Relaxed structures from a DFT study of an N vacancy near the interface of SiO2 on GaN(1-100)

They can include metastable forms and reference structures, such as a clean host or a free molecule. Learned potentials proposed many of the starting structures, and made any amorphous part.

A periodic cell (Ga160H8N159O140Si70, charge +1), relaxed in HSE06:
537
Lattice="12.7344 10.3688 0 -12.7344 10.3688 0 -0.7418 0.9081 25.2844" pbc="T T T"
N -1.836 4.701 0.421
N -1.841 15.074 0.424
Ga -1.839 2.734 0.591
N 4.568 4.835 0.642
Ga 1.394 8.052 0.605
N -11.274 10.037 0.607
N 1.464 10.039 0.609
Ga -1.83 13.1 0.598
N 4.575 15.209 0.636
Ga 1.394 18.411 0.602
Ga 1.407 2.802 0.686
N -5.018 4.612 0.704
N 1.396 4.749 0.671
Ga -1.802 7.941 0.653
Ga -4.996 8.022 0.697
Ga 7.735 8.02 0.696
N -1.883 9.893 0.651
N 10.855 9.89 0.655
Ga 1.404 13.167 0.69
N -5.024 14.98 0.707
N 1.396 15.122 0.674
Ga -1.805 18.302 0.653
Ga -8.181 8.056 0.806
Ga 4.55 8.058 0.806
N -8.119 10.014 0.841
N 4.621 10.013 0.832
Ga -8.142 13.254 0.824
Ga 4.594 13.251 0.807
N -5.04 9.991 0.911
N 7.698 9.99 0.91
Ga -5.006 13.069 0.948
Ga 7.73 13.069 0.943
Ga -0.215 0.233 1.486
Ga -3.397 5.369 1.542
Ga -0.252 5.434 1.457
Ga -0.215 10.613 1.498
Ga -3.398 15.733 1.545
Ga -0.254 15.793 1.471
N -0.213 2.186 1.584
Ga 2.966 5.486 1.593
N -3.391 7.315 1.628
N -0.184 7.378 1.593
N -0.224 12.562 1.578
Ga 2.969 15.85 1.595
N -3.394 17.684 1.628
N -0.184 17.752 1.591
Ga -6.563 5.428 1.652
Ga 6.171 5.43 1.653
N -6.574 7.373 1.689
N 2.917 7.422 1.68
N 6.158 7.372 1.689
Ga -9.753 10.647 1.689
Ga -3.387 10.584 1.724
Ga 9.345 10.581 1.723
Ga 2.987 10.656 1.693
N -3.334 12.528 1.728
N 9.41 12.527 1.728
N -9.775 12.6 1.719
N 2.983 12.606 1.688
N 2.919 17.796 1.676
Ga -6.588 10.637 1.841
Ga 6.146 10.638 1.838
N -6.629 12.576 1.844
N 6.116 12.577 1.837
Ga -0.261 2.844 3.388
N -3.379 4.777 3.418
N -0.22 4.781 3.353
N 2.961 4.803 3.445
Ga -0.203 8.017 3.424
N -0.206 9.977 3.377
Ga -0.225 13.196 3.417
N -3.389 15.148 3.42
N -0.23 15.162 3.352
N 2.973 15.186 3.437
Ga -0.205 18.363 3.424
N -0.203 20.358 3.379
Ga -3.365 2.828 3.518
Ga 2.96 2.862 3.522
Ga -9.788 8.012 3.503
Ga -6.572 8 3.525
Ga -3.383 7.975 3.465
Ga 2.942 8.034 3.504
Ga 6.158 8.002 3.525
Ga 9.347 7.971 3.465
N -3.383 9.932 3.526
N 9.355 9.933 3.526
N -9.771 9.997 3.506
N 2.967 9.988 3.502
Ga -3.365 13.194 3.522
Ga 2.969 13.227 3.506
N -6.587 15.173 3.497
N 6.157 15.174 3.495
N -6.588 9.952 3.614
N 6.149 9.952 3.612
Ga -6.588 13.227 3.611
Ga 6.152 13.224 3.609
Ga 1.352 5.448 4.341
Ga -1.791 15.788 4.348
Ga 1.352 15.796 4.342
N -1.749 2.181 4.411
Ga -4.964 5.425 4.392
Ga -1.794 5.428 4.352
Ga 4.551 5.448 4.408
N -8.193 7.393 4.426
N -4.968 7.369 4.421
N -1.774 7.371 4.387
N 1.355 7.386 4.414
N 4.537 7.388 4.425
N 7.762 7.369 4.421
Ga -11.383 10.544 4.376
Ga -1.771 10.597 4.382
Ga 1.353 10.625 4.373
Ga 10.956 10.587 4.388
N -4.967 12.559 4.45
N -1.775 12.554 4.411
N 1.357 12.581 4.38
N 7.785 12.558 4.448
Ga -4.966 15.793 4.393
Ga 4.551 15.811 4.403
N -1.777 17.744 4.388
N 1.356 17.759 4.414
Ga -8.187 10.614 4.468
Ga -4.962 10.598 4.456
Ga 4.541 10.621 4.46
Ga 7.769 10.597 4.455
N -8.22 12.571 4.466
N 4.541 12.576 4.459
Ga -1.794 2.838 6.24
Ga 1.378 2.844 6.225
N -4.969 4.787 6.231
N -1.796 4.787 6.197
N 1.365 4.781 6.178
N 4.56 4.796 6.24
Ga -1.777 8.012 6.234
N -11.365 9.988 6.213
N -1.781 9.965 6.222
N 1.369 9.979 6.212
N 10.952 9.965 6.223
Ga -1.793 13.201 6.238
Ga 1.364 13.208 6.22
N -4.972 15.156 6.233
N -1.797 15.159 6.199
N 1.365 15.167 6.192
N 4.561 15.169 6.239
Ga -1.781 18.375 6.236
Ga -8.183 8.015 6.271
Ga -4.973 8.011 6.26
Ga 1.371 8.027 6.252
Ga 4.546 8.021 6.268
Ga 7.758 8.011 6.26
N -8.187 9.969 6.277
N -4.973 9.963 6.276
N 4.546 9.97 6.274
N 7.76 9.963 6.275
Ga -8.172 13.217 6.282
Ga -4.964 13.203 6.274
Ga 4.554 13.213 6.276
Ga 7.768 13.202 6.273
Ga 1.372 18.373 6.256
N -0.199 2.191 7.127
Ga -0.221 5.43 7.148
Ga 2.958 5.437 7.14
N -9.785 12.562 7.132
N 2.951 12.569 7.145
Ga -0.217 15.795 7.15
Ga 2.953 15.801 7.141
Ga -3.379 5.424 7.156
N -6.583 7.379 7.166
N -3.365 7.374 7.155
N -0.196 7.377 7.199
N 2.95 7.384 7.198
N 6.148 7.38 7.165
Ga -9.775 10.605 7.17
Ga -6.577 10.605 7.167
Ga -3.368 10.606 7.159
Ga -0.205 10.609 7.159
Ga 2.948 10.614 7.164
Ga 6.15 10.608 7.163
Ga 9.36 10.604 7.16
N -6.572 12.564 7.163
N -3.377 12.563 7.181
N -0.214 12.564 7.154
N 6.166 12.566 7.162
N 9.365 12.562 7.176
Ga -6.565 15.8 7.155
Ga -3.377 15.79 7.156
Ga 6.167 15.796 7.154
N -3.369 17.743 7.155
N -0.199 17.753 7.202
N 2.953 17.759 7.2
Ga -0.213 20.97 7.162
Ga -0.217 2.838 8.979
N -3.378 4.784 8.993
N -0.218 4.791 8.982
N 2.954 4.793 8.964
Ga -6.589 8.014 9.008
Ga -3.361 8.016 8.988
Ga 6.143 8.016 9.007
N -9.779 9.97 8.989
N -6.588 9.965 8.983
N -3.379 9.972 8.987
N -0.204 9.965 8.987
N 2.956 9.97 8.988
N 6.146 9.966 8.982
N 9.355 9.971 8.987
Ga -9.774 13.208 8.974
Ga -6.566 13.21 8.995
Ga -3.389 13.203 9.023
Ga -0.222 13.205 8.983
Ga 2.961 13.206 8.971
Ga 6.167 13.209 8.993
Ga 9.344 13.203 9.02
N -6.563 15.162 8.99
N -3.38 15.154 8.996
N -0.22 15.164 8.989
N 2.955 15.165 8.97
N 6.173 15.162 8.99
Ga -3.363 18.383 8.989
N -0.202 20.335 8.986
Ga -0.178 8.018 9.057
Ga 2.956 8.026 9.059
Ga -0.18 18.383 9.061
Ga 2.957 18.391 9.063
N -1.793 2.199 9.926
N 1.37 2.176 9.853
Ga -4.964 5.405 9.937
Ga 4.56 5.441 9.875
Ga 1.371 5.457 9.907
N -4.967 7.358 9.857
N -1.779 7.366 9.947
N 7.765 7.358 9.857
Ga -11.355 10.578 9.939
Ga -8.181 10.591 9.909
Ga -4.993 10.623 9.875
Ga -1.786 10.608 9.91
Ga 1.38 10.581 9.937
Ga 4.551 10.593 9.908
Ga 7.738 10.623 9.874
Ga 10.946 10.606 9.909
N 1.37 12.547 9.859
N -8.17 12.553 9.858
N -4.993 12.579 9.949
N -1.799 12.569 9.938
N 4.567 12.554 9.864
N 7.744 12.579 9.946
Ga -4.964 15.774 9.938
Ga 1.371 15.822 9.909
Ga 4.56 15.807 9.876
N -1.78 17.736 9.949
Ga -1.804 5.413 9.95
N -8.183 7.39 9.977
N 4.55 7.389 9.976
Ga -1.804 15.78 9.953
N 1.401 7.399 10.075
N 1.401 17.769 10.077
Ga 1.376 2.87 11.637
Ga -4.959 8.033 11.645
Ga 7.774 8.033 11.644
Ga 1.377 13.238 11.639
N 1.362 4.831 11.711
N 4.561 4.8 11.673
N -8.201 9.956 11.724
N -5.011 9.977 11.669
N -1.784 9.952 11.721
N 4.533 9.957 11.723
N 7.723 9.978 11.668
N 10.95 9.952 11.72
Ga -8.18 13.213 11.665
Ga 4.555 13.213 11.666
N 1.363 15.202 11.716
N 4.563 15.17 11.676
Ga -1.79 2.848 11.772
N -4.945 4.774 11.794
N -1.826 4.794 11.798
Ga -8.158 8.021 11.847
Ga -1.774 8.004 11.773
Ga 4.575 8.023 11.846
N -11.349 9.93 11.756
N 1.386 9.931 11.756
Ga -5.019 13.201 11.815
Ga -1.792 13.216 11.779
Ga 7.715 13.201 11.812
N -4.946 15.143 11.795
N -1.827 15.165 11.802
Ga -1.775 18.372 11.774
Ga 1.413 8.013 12.018
Ga 1.413 18.38 12.02
N -9.784 12.593 12.511
N 2.951 12.594 12.514
N -0.163 2.145 12.607
N -6.482 7.33 12.603
N 6.251 7.33 12.603
N -3.412 7.42 12.643
Ga -3.407 10.58 12.59
Ga 9.326 10.58 12.588
N -3.395 12.513 12.637
N -0.163 12.514 12.611
N 9.342 12.513 12.63
Ga -6.588 15.743 12.65
N -3.413 17.79 12.644
Ga -0.212 5.368 12.747
Ga 2.985 5.41 12.653
Ga -6.598 10.543 12.663
Ga -0.201 10.545 12.691
Ga 6.135 10.543 12.662
Ga -9.772 10.613 12.716
Ga 2.962 10.614 12.716
N -6.642 12.506 12.718
N 6.095 12.506 12.719
Ga -0.212 15.736 12.75
Ga 6.148 15.742 12.65
Ga 2.986 15.777 12.655
Ga -0.202 20.913 12.691
Ga -3.391 5.439 12.811
Ga -3.391 15.809 12.813
N -0.241 7.321 12.903
N -0.242 17.691 12.904
N 3.102 7.366 13.1
N 3.102 17.736 13.099
H -3.366 12.784 13.62
H 9.374 12.786 13.612
O 2.881 4.44 14.147
Si 0.039 2.76 14.24
O -0.182 4.338 14.242
Si -6.36 7.962 14.25
Si 6.374 7.962 14.249
O -6.638 9.53 14.179
O 6.096 9.531 14.179
O -3.574 9.77 14.182
O 9.161 9.772 14.181
H -9.85 10.275 14.196
H 2.886 10.274 14.196
Si 0.04 13.129 14.243
Si -9.841 13.226 14.155
Si 2.895 13.227 14.158
O -0.182 14.707 14.246
O -6.752 14.77 14.172
O 2.885 14.81 14.151
O 5.988 14.77 14.174
Si -3.516 8.178 14.25
O -0.227 9.611 14.26
Si -6.98 13.202 14.326
Si 5.757 13.202 14.327
Si -3.517 18.548 14.25
O -0.227 19.981 14.261
Si -0.585 8.076 14.511
Si -0.585 18.446 14.512
O -3.272 5.041 14.587
O -3.274 15.415 14.589
O 1.507 2.293 14.771
O -8.464 12.714 14.807
O 1.51 12.664 14.775
O 4.273 12.715 14.809
O -7.523 7.072 14.933
O 5.212 7.072 14.933
Si 3.637 7.48 14.885
O -4.904 7.597 14.881
O 7.83 7.6 14.881
O -2.128 7.753 14.93
Si 3.637 17.85 14.884
O -2.129 18.125 14.93
O -1.083 1.933 15.05
O -1.082 12.301 15.053
O -6.073 12.524 15.44
O 6.664 12.522 15.44
O -9.037 8.914 15.678
O 3.696 8.912 15.681
O 2.853 6.446 15.839
O 0.161 7.388 15.755
O 2.851 16.819 15.838
O 0.16 17.758 15.756
Si -3.379 4.719 16.159
Si -3.381 15.09 16.16
O -4.838 4.14 16.501
O -4.841 14.513 16.5
Si -1.368 2.307 16.593
O -2.351 3.553 16.592
Si -1.37 12.676 16.594
O -2.356 13.92 16.589
Si -5.47 13.083 16.826
Si 7.267 13.079 16.826
O -4.492 11.865 17.149
O 8.246 11.861 17.146
O 0.031 2.729 17.264
O -3.135 5.881 17.252
Si -8.837 9.163 17.285
Si 3.897 9.161 17.288
O 0.027 13.101 17.266
O -3.133 16.249 17.255
Si 0.096 7.586 17.375
O -1.963 11.414 17.401
O 10.774 11.414 17.401
Si 0.095 17.957 17.376
Si 2.785 6.414 17.47
Si 2.784 16.786 17.469
O 0.399 9.16 17.584
O -9.942 10.291 17.643
O 2.793 10.289 17.646
O 0.398 19.531 17.584
O 1.244 6.585 17.925
O 1.244 16.958 17.925
O -9.105 7.708 17.958
O 3.628 7.706 17.96
O -7.453 9.632 18.007
O 5.281 9.629 18.01
O -6.436 13.342 18.075
O 6.302 13.336 18.077
O 3.416 5.098 18.152
O -1.254 7.285 18.183
Si -3.372 11.46 18.194
Si 9.365 11.458 18.193
O 3.415 15.469 18.15
O -1.254 17.655 18.185
Si -11.294 9.989 18.48
Si 1.44 9.988 18.482
Si -2.621 6.549 18.623
Si -2.62 16.918 18.626
Si 0.436 2.508 18.809
O -3.699 10.038 18.8
O 9.038 10.037 18.802
Si 0.435 12.878 18.81
O 1.649 3.465 19.12
O -3.792 7.528 19.14
O -11.918 11.338 19.06
O 0.814 11.338 19.058
O 1.65 13.833 19.119
O -3.792 17.897 19.142
Si 3.103 4.035 19.341
O -3.311 12.613 19.328
O 9.423 12.612 19.327
Si 3.103 14.406 19.34
O -8.579 13.194 19.392
O 4.158 13.199 19.392
Si -6.996 12.943 19.525
Si 5.739 12.941 19.526
Si -7.105 9.862 19.6
Si 5.628 9.859 19.604
O 1.842 9.014 19.682
O 1.844 19.382 19.677
O -0.777 2.939 19.762
Si -4.179 8.918 19.838
Si 8.556 8.918 19.839
O -6.693 11.402 19.839
O 6.034 11.399 19.844
O -0.777 13.309 19.765
O -2.306 5.616 19.934
O -2.305 15.986 19.938
O -5.792 9.001 20.044
O 6.943 9.001 20.046
Si -2.133 2.402 20.426
Si -2.132 12.772 20.428
O -8.419 9.578 20.525
O 4.315 9.569 20.529
O -6.347 13.799 20.745
O 6.392 13.796 20.746
O 3.124 4.694 20.807
Si -9.813 8.792 20.837
Si 2.917 8.789 20.842
O 3.122 15.068 20.805
O 3.311 7.248 20.935
O 3.32 17.622 20.932
O -1.838 11.294 20.973
O 10.894 11.294 20.974
O -4.569 5.336 21.166
O 5.477 5.831 21.236
O -3.312 9.114 21.21
O 9.422 9.114 21.212
O -4.571 15.706 21.164
O 5.479 16.197 21.232
Si -2.97 5.087 21.321
Si -2.971 15.457 21.323
O -2.638 3.509 21.482
Si 3.879 5.895 21.532
O -2.64 13.878 21.482
Si -6.044 15.166 21.545
Si 6.691 15.164 21.545
Si 3.882 16.267 21.529
O -0.68 8.996 21.786
Si -2.024 9.921 21.795
O -0.677 19.366 21.779
Si -2.022 20.288 21.793
O -10.673 9.172 22.143
O 2.06 9.17 22.148
O -2.39 5.765 22.713
O -2.395 16.134 22.716
Si 0.581 9.298 22.793
Si 0.583 19.669 22.786
O 3.487 5.79 23.113
O -12.425 10.884 23.123
O 0.309 10.88 23.131
O 3.491 16.164 23.11
O -6.029 15.058 23.171
O 6.704 15.057 23.171
O -2.22 10.421 23.315
O 10.526 10.418 23.316
O 8.218 11.047 23.84
O -4.529 11.057 23.839
O -7.316 11.079 23.905
O 5.431 11.079 23.899
O -10.109 11.255 23.861
O 2.629 11.27 23.857
O -4.461 6.612 23.965
O -4.464 16.984 23.97
Si -2.856 6.466 24.103
O -7.102 6.825 24.149
Si -2.859 16.834 24.108
O 5.627 6.82 24.153
O 0.554 8.437 24.157
O 0.555 18.811 24.152
Si -5.833 5.859 24.255
Si -2.993 11.407 24.29
Si 9.751 11.4 24.291
Si -11.64 11.659 24.265
Si 1.096 11.664 24.268
Si -5.835 16.227 24.258
O -2.621 2.591 24.38
O 0.793 2.852 24.381
Si 4.037 6.618 24.372
O -2.284 7.916 24.386
O -2.648 12.969 24.375
O 0.788 13.225 24.376
Si 4.041 16.991 24.37
O -2.287 18.287 24.382
O -9.259 8.098 24.53
O 3.469 8.091 24.535
H -5.693 8.741 24.466
H 7.034 8.741 24.466
Si -8.712 11.672 24.515
Si 4.032 11.675 24.507
Si -5.881 11.545 24.554
Si 6.864 11.543 24.551
O -8.693 13.265 24.572
O 4.085 13.266 24.555
O -5.811 13.117 24.672
O 6.967 13.114 24.668
H 0.69 5.993 24.99
H 0.686 16.363 24.993
